Relaxed structures: Fm-3m Co2FeAl(110) on P63/mmc Co(10-11)

2 cells of Co2FeAl(110) on 4 of Co(10-11), with [001] along [01-1-1]; the film is strained by +4.4% and −4.8% in the plane and +0.2% along its normal. The learned potential PET-MAD placed the film on the substrate, for up to three pairs of terminations. DFT then relaxed up to 6 Å on each side of the interface, with the rest of the substrate held and the rest of the film rigid, and the same atoms of each slab alone.

The interface (12 Al, 80 Co and 12 Fe atoms), relaxed in r2SCAN+rVV10:
104
Lattice="-3.6994 4.5369 0 -6.1656 -4.5369 0 0 0 38.4" pbc="T T F"
Co -7.399 -0.949 7.497
Co -4.932 -0.948 7.497
Co -2.466 -0.949 7.497
Co -3.699 3.588 7.497
Co -6.166 -3.049 7.811
Co -7.399 1.488 7.811
Co -4.933 1.488 7.811
Co -2.466 1.488 7.811
Co -8.632 0.057 9.381
Co -6.166 0.057 9.381
Co -3.699 0.057 9.381
Co -1.233 0.057 9.381
Co -7.399 -2.044 9.695
Co -4.933 -2.044 9.695
Co -6.166 2.493 9.695
Co -3.699 2.493 9.695
Co -6.166 -3.474 11.266
Co -7.399 1.062 11.266
Co -4.933 1.062 11.266
Co -2.466 1.063 11.266
Co -8.632 -1.038 11.58
Co -6.166 -1.038 11.58
Co -3.699 -1.038 11.58
Co -4.933 3.499 11.58
Co -7.399 -2.469 13.15
Co -4.933 -2.469 13.15
Co -6.166 2.068 13.15
Co -3.699 2.068 13.15
Co -7.399 -0.033 13.464
Co -4.933 -0.033 13.464
Co -2.466 -0.033 13.464
Co -3.699 4.504 13.464
Co -4.951 3.096 15.048
Co -8.649 -1.435 15.057
Co -6.182 -1.443 15.05
Co -3.715 -1.436 15.054
Co -4.894 -3.588 15.341
Co -6.126 0.936 15.341
Co -3.656 0.94 15.338
Co -1.193 0.938 15.334
Co -7.436 -0.371 16.982
Co -4.979 -0.389 16.99
Co -2.509 -0.368 16.997
Co -3.749 4.151 16.98
Co -5.995 -2.563 17.177
Co -3.523 -2.541 17.178
Co -4.767 1.981 17.159
Co -2.284 1.987 17.176
Co -6.807 -1.412 19.041
Co -8.585 0.782 18.962
Co -6.126 0.803 18.952
Co -3.688 0.818 18.968
Co -1.189 0.806 18.975
Co -5.536 3.091 19.046
Co -3.092 3.103 19.034
Co -4.32 -1.434 19.073
Co -7.068 1.936 20.947
Co -2.168 1.977 20.946
Al -5.852 -2.593 21.021
Fe -7.699 -0.304 21.036
Co -5.254 -0.295 20.971
Al -2.771 -0.299 21.034
Fe -4.625 1.95 21.032
Co -3.989 4.205 20.968
Co -6.786 -1.454 22.985
Fe -4.318 -1.45 22.995
Co -8.633 0.824 22.985
Al -6.169 0.82 23.005
Co -3.702 0.817 22.986
Fe -1.236 0.821 22.994
Co -5.553 3.091 22.986
Al -3.085 3.087 23
Al -5.864 -2.585 24.984
Fe -7.716 -0.317 24.983
Co -5.247 -0.314 24.972
Al -2.785 -0.317 24.983
Co -7.1 1.948 24.971
Fe -4.63 1.952 24.983
Co -2.161 1.953 24.972
Co -4.021 4.219 24.972
Co -6.793 -1.452 26.96
Fe -4.327 -1.452 26.96
Co -8.643 0.817 26.96
Al -6.176 0.817 26.96
Co -3.71 0.817 26.96
Fe -1.244 0.817 26.96
Co -5.56 3.085 26.96
Al -3.094 3.085 26.96
Al -5.868 -2.586 28.96
Fe -7.718 -0.318 28.96
Co -5.252 -0.318 28.96
Al -2.785 -0.318 28.96
Co -7.101 1.951 28.96
Fe -4.635 1.951 28.96
Co -2.169 1.951 28.96
Co -4.018 4.219 28.96
Co -6.793 -1.452 30.96
Fe -4.327 -1.452 30.96
Co -8.643 0.817 30.96
Al -6.176 0.817 30.96
Co -3.71 0.817 30.96
Fe -1.244 0.817 30.96
Co -5.56 3.085 30.96
Al -3.094 3.085 30.96

The strained slab of Fm-3m Co2FeAl(110) alone (12 Al, 24 Co and 12 Fe atoms), relaxed in r2SCAN+rVV10:
48
Lattice="-3.6994 4.5369 0 -6.1656 -4.5369 0 0 0 23.04" pbc="T T F"
Al -6.505 -2.821 6.502
Al -3.422 -0.552 6.502
Co -4.033 -2.836 6.574
Fe -8.354 -0.552 6.647
Co -0.95 -0.568 6.574
Co -5.894 -0.537 6.574
Fe -5.272 1.716 6.647
Co -2.811 1.732 6.574
Co -5.584 -3.949 8.542
Co -7.425 -1.692 8.542
Fe -4.963 -1.686 8.524
Co -2.501 -1.68 8.542
Co -4.343 0.577 8.542
Fe -1.88 0.582 8.524
Al -6.813 0.582 8.575
Al -3.73 2.851 8.575
Al -6.504 -2.82 10.539
Co -4.043 -2.821 10.537
Fe -8.354 -0.551 10.54
Co -5.883 -0.551 10.537
Al -3.421 -0.551 10.539
Co -0.96 -0.552 10.537
Fe -5.271 1.717 10.54
Co -2.8 1.718 10.537
Co -5.579 -3.954 12.52
Co -7.428 -1.685 12.52
Fe -4.962 -1.685 12.52
Co -2.496 -1.685 12.52
Al -6.812 0.583 12.52
Co -4.346 0.583 12.52
Fe -1.879 0.583 12.52
Al -3.729 2.852 12.52
Al -6.503 -2.819 14.52
Co -4.037 -2.819 14.52
Fe -8.353 -0.551 14.52
Co -5.887 -0.551 14.52
Al -3.421 -0.551 14.52
Co -0.954 -0.551 14.52
Fe -5.27 1.718 14.52
Co -2.804 1.718 14.52
Co -5.579 -3.954 16.52
Co -7.428 -1.685 16.52
Fe -4.962 -1.685 16.52
Co -2.496 -1.685 16.52
Al -6.812 0.583 16.52
Co -4.346 0.583 16.52
Fe -1.879 0.583 16.52
Al -3.729 2.852 16.52
